Relaxed structures: Im-3m Ta(100) on P212121 BaGeO3(001)

7 cells of Ta(100) on 3 of BaGeO3(001), with [01-2] along [110]; the film is strained by +4.2% and −0.7% in the plane and −2.2% along its normal. The learned potential PET-MAD placed the film on the substrate, for up to three pairs of terminations. DFT then relaxed up to 6 Å on each side of the interface, with the rest of the substrate held and the rest of the film rigid, and the same atoms of each slab alone.

The interface (Ba18Ge18O54Ta49), relaxed in r2SCAN+rVV10:
139
Lattice="4.5937 5.7 0 -9.1875 5.7 0 0 0 43.2" pbc="T T F"
O -8.109 5.239 7.198
O -3.515 5.239 7.198
O 1.078 5.239 7.198
Ba -1.291 1.008 7.601
Ba -5.884 6.708 7.601
Ba -1.291 6.708 7.601
O -3.519 2.298 8.129
O 1.075 2.298 8.129
O -3.519 7.998 8.129
Ge -3.809 3.985 8.312
Ge 0.784 3.985 8.312
Ge -3.809 9.685 8.312
O -5.606 4.011 8.651
O -1.013 4.011 8.651
O -5.606 9.711 8.651
O -3.312 4.425 10.012
O 1.281 4.425 10.012
O -3.312 10.125 10.012
Ge -6.128 4.561 10.28
Ge -1.535 4.561 10.28
Ge 3.059 4.561 10.28
O -5.834 6.267 10.365
O -1.24 6.267 10.365
O 3.354 6.267 10.365
Ba 0.997 1.796 11.085
Ba -3.597 7.497 11.085
Ba 0.997 7.497 11.085
O -1.189 3.496 11.585
O -5.782 9.196 11.585
O -1.189 9.196 11.585
O -8.018 6.344 13.459
O -3.424 6.344 13.459
O 1.17 6.344 13.459
Ba -5.634 4.665 13.935
Ba -1.04 4.665 13.935
Ba 3.554 4.665 13.935
O -3.398 3.449 14.59
O 1.196 3.449 14.59
O -3.398 9.149 14.59
Ge -7.7 7.454 14.739
Ge -3.106 7.454 14.739
Ge 1.488 7.454 14.739
O -1.322 1.648 15.056
O -5.915 7.348 15.056
O -1.322 7.348 15.056
O -8.212 6.902 16.381
O -3.618 6.902 16.381
O 0.975 6.902 16.381
Ge -0.809 1.097 16.698
Ge -5.403 6.797 16.698
Ge -0.809 6.797 16.698
O -5.695 5.101 16.847
O -1.101 5.101 16.847
O 3.493 5.101 16.847
Ba -3.337 3.885 17.501
Ba 1.257 3.885 17.501
Ba -3.337 9.585 17.501
O -1.127 2.206 17.978
O -5.721 7.906 17.978
O -1.127 7.906 17.978
O -3.439 4.975 19.885
O -3.491 10.697 19.911
O 1.121 4.883 20.08
Ba -1.218 6.496 20.158
Ba -1.291 0.866 20.276
Ba -5.863 6.798 20.319
O -3.135 7.926 21.047
O 0.982 2.089 21.065
O 0.948 7.935 21.079
Ge -3.842 3.947 21.218
Ge -3.585 9.588 21.231
Ge 0.786 3.776 21.38
O -5.543 4.395 21.622
O -5.356 9.309 21.637
O -0.917 4.145 21.906
O -3.349 4.564 22.844
O -3.129 10.298 22.843
O 3.32 6.082 22.856
O 1.499 4.028 23.048
Ge 3.264 4.389 23.168
Ge -5.984 4.538 23.384
Ge -1.753 4.164 23.527
Ba 0.805 6.816 23.704
Ba -3.428 7.345 23.804
Ba 0.828 1.438 23.892
O -5.7 6.057 24.207
O -1.142 8.778 24.307
O -1.818 2.69 24.449
O -1.424 5.608 24.461
O -5.127 9.332 24.51
Ta -2.28 2.415 26.521
Ta -5.362 6.247 26.489
Ta -1.138 8.836 26.492
Ta -4.622 9.675 26.479
Ta -1.698 5.555 26.577
Ta 1.44 4.658 26.776
Ta 0.829 1.518 26.982
Ta -3.19 7.577 27.853
Ta -3.788 4.361 27.951
Ta 0.184 6.849 27.973
Ta -7.086 5.061 28.051
Ta 3.389 5.963 28.081
Ta -6.343 8.392 28.134
Ta -0.548 3.573 28.163
Ta -1.174 8.795 29.62
Ta -2.514 2.3 29.706
Ta 1.45 4.776 29.719
Ta -1.846 5.615 29.663
Ta -5.073 6.343 29.679
Ta -4.423 9.608 29.685
Ta 0.811 1.459 29.767
Ta -0.511 3.517 31.327
Ta -3.792 4.332 31.327
Ta -7.073 5.146 31.327
Ta 3.427 5.96 31.327
Ta 0.145 6.774 31.327
Ta -3.136 7.589 31.327
Ta -6.417 8.403 31.327
Ta 0.802 1.48 32.964
Ta -2.48 2.294 32.964
Ta 1.458 4.737 32.964
Ta -1.823 5.552 32.964
Ta -5.105 6.366 32.964
Ta -1.167 8.809 32.964
Ta -4.448 9.623 32.964
Ta -0.514 3.514 34.613
Ta -3.796 4.328 34.613
Ta -7.077 5.142 34.613
Ta 3.423 5.956 34.613
Ta 0.142 6.771 34.613
Ta -3.139 7.585 34.613
Ta -6.421 8.399 34.613
Ta 0.797 1.478 36.009
Ta -2.484 2.292 36.009
Ta 1.454 4.735 36.009
Ta -1.828 5.55 36.009
Ta -5.109 6.364 36.009
Ta -1.171 8.807 36.009
Ta -4.452 9.621 36.009

The strained slab of Im-3m Ta(100) alone (Ta49), relaxed in r2SCAN+rVV10:
49
Lattice="4.5937 5.7 0 -9.1875 5.7 0 0 0 22.4" pbc="T T F"
Ta 0.808 1.477 6.53
Ta -2.475 2.292 6.53
Ta 1.464 4.732 6.53
Ta -1.82 5.548 6.529
Ta -5.099 6.362 6.53
Ta -1.161 8.806 6.529
Ta -4.443 9.619 6.529
Ta -0.505 3.513 7.915
Ta -3.786 4.327 7.916
Ta -7.068 5.142 7.915
Ta 3.433 5.956 7.914
Ta 0.151 6.77 7.914
Ta -3.13 7.584 7.915
Ta -6.411 8.399 7.915
Ta 0.808 1.477 9.543
Ta -2.473 2.291 9.542
Ta 1.464 4.735 9.543
Ta -1.816 5.55 9.543
Ta -5.098 6.363 9.543
Ta -1.16 8.806 9.543
Ta -4.442 9.62 9.543
Ta -0.503 3.514 11.198
Ta -3.785 4.328 11.198
Ta -7.066 5.142 11.198
Ta 3.434 5.957 11.198
Ta 0.153 6.771 11.198
Ta -3.128 7.585 11.198
Ta -6.41 8.399 11.198
Ta 0.809 1.477 12.835
Ta -2.472 2.291 12.835
Ta 1.465 4.734 12.835
Ta -1.816 5.548 12.835
Ta -5.097 6.362 12.835
Ta -1.16 8.805 12.835
Ta -4.441 9.62 12.835
Ta -0.507 3.51 14.483
Ta -3.788 4.324 14.483
Ta -7.069 5.139 14.483
Ta 3.431 5.953 14.483
Ta 0.149 6.767 14.483
Ta -3.132 7.582 14.483
Ta -6.413 8.396 14.483
Ta 0.805 1.475 15.88
Ta -2.476 2.289 15.88
Ta 1.461 4.732 15.88
Ta -1.82 5.546 15.88
Ta -5.101 6.36 15.88
Ta -1.164 8.803 15.88
Ta -4.445 9.618 15.88
